Relaxed surfaces of CsSc4Se6 (C2/m)

Miller indices refer to the conventional cell with roughly a = 6.8 Å, b = 11.7 Å, c = 15.0 Å, beta = 98.6°. A slab's termination, or an adsorbate's site, needn't be the most stable one. Unless it was free, the lattice is the bulk crystal's, which may come from another functional.

A (001) slab (2 Cs, 8 Sc and 12 Se atoms), relaxed in r2SCAN:
22
Lattice="6.7313 0 0 -3.3645 5.8301 0 0 0 31.2016" pbc="T T F"
Cs 2.245 0.001 8.479
Se 6.708 0 10.957
Se 3.378 1.964 10.959
Se 0.012 3.866 10.959
Sc 4.483 0 12.399
Sc 1.126 1.938 12.399
Sc -2.239 3.893 12.399
Se 2.259 0 14.043
Se 5.601 1.958 14.041
Se 2.235 3.872 14.041
Sc 3.366 1.947 15.601
Sc 0.001 3.884 15.601
Se 4.472 0 17.159
Se 1.132 1.958 17.161
Se -2.234 3.872 17.161
Sc 2.249 0 18.803
Sc 5.606 1.937 18.803
Sc 2.241 3.893 18.803
Se 0.024 0 20.245
Se 3.354 1.964 20.242
Se -0.011 3.866 20.242
Cs 1.122 5.829 22.723

A (001) slab with Sc8Se12 beyond the crystal's formula (6 Cs, 32 Sc and 48 Se atoms), relaxed in r2SCAN:
86
Lattice="6.7313 0 0 -0.0024 11.6602 0 0 0 46.0232" pbc="T T F"
Cs 2.239 3.897 8.394
Se 0.004 7.765 10.931
Se 3.376 9.719 10.928
Se 0.007 0.012 10.951
Se 3.369 1.941 10.967
Se 6.702 3.888 10.966
Se 3.367 5.836 10.978
Sc 4.505 7.806 12.32
Sc 1.135 9.713 12.294
Sc 4.497 11.632 12.323
Sc 1.109 1.926 12.36
Sc 4.472 3.886 12.388
Sc 1.102 5.857 12.357
Se 5.59 1.967 14.043
Se 2.217 3.86 14.04
Se 5.634 5.837 14.041
Se 2.227 7.812 14.026
Se 5.599 9.69 14.031
Se 2.284 11.658 14.028
Sc 3.361 1.944 15.599
Sc 6.728 3.889 15.603
Sc 0.004 7.777 15.594
Sc 3.361 9.72 15.592
Se 4.471 0.001 17.157
Se 1.127 1.957 17.16
Se 4.492 3.873 17.16
Se 1.104 5.832 17.159
Se 4.495 7.79 17.155
Se 1.13 9.704 17.158
Sc 2.245 0.005 18.8
Sc 5.61 1.941 18.8
Sc 2.238 3.888 18.802
Sc 5.61 5.836 18.8
Sc 2.243 7.773 18.799
Sc 5.601 9.719 18.799
Se 3.371 1.955 20.245
Se 6.717 3.889 20.244
Se 3.371 5.822 20.243
Se 0.004 7.787 20.243
Se 3.351 9.718 20.244
Se 0.002 11.65 20.244
Cs 4.486 0 23.012
Cs 1.119 1.943 23.012
Cs 1.122 5.832 23.012
Cs 4.486 7.775 23.012
Se 5.601 1.953 25.781
Se 2.255 3.887 25.78
Se 5.602 5.821 25.778
Se 2.236 7.785 25.779
Se 5.619 9.718 25.779
Se 2.234 11.649 25.78
Sc 6.729 0.003 27.224
Sc 3.362 1.939 27.223
Sc 0.003 3.888 27.222
Sc 3.363 5.834 27.223
Sc 6.728 7.77 27.223
Sc 3.369 9.717 27.224
Se 1.137 1.943 28.865
Se 4.48 3.902 28.863
Se 1.114 5.819 28.864
Se 4.501 7.775 28.866
Se 1.108 9.732 28.866
Se 4.475 11.646 28.869
Sc 2.244 3.887 30.421
Sc 5.611 5.832 30.424
Sc 5.609 9.716 30.432
Sc 2.235 11.658 30.429
Se 3.339 1.939 31.983
Se 0.024 3.916 31.983
Se 3.382 5.808 31.98
Se 6.686 7.778 31.995
Se 3.371 9.745 31.992
Se 0.011 11.624 31.997
Sc 4.5 3.889 33.635
Sc 1.139 1.918 33.666
Sc 1.132 5.85 33.663
Sc 4.473 7.804 33.7
Sc 1.104 9.723 33.729
Sc 4.465 11.629 33.704
Se 5.606 1.939 35.046
Se 2.237 0.011 35.092
Se 2.271 3.887 35.058
Se 5.604 5.835 35.056
Se 2.234 7.763 35.072
Se 5.594 9.717 35.095
Cs 0.002 3.878 37.63
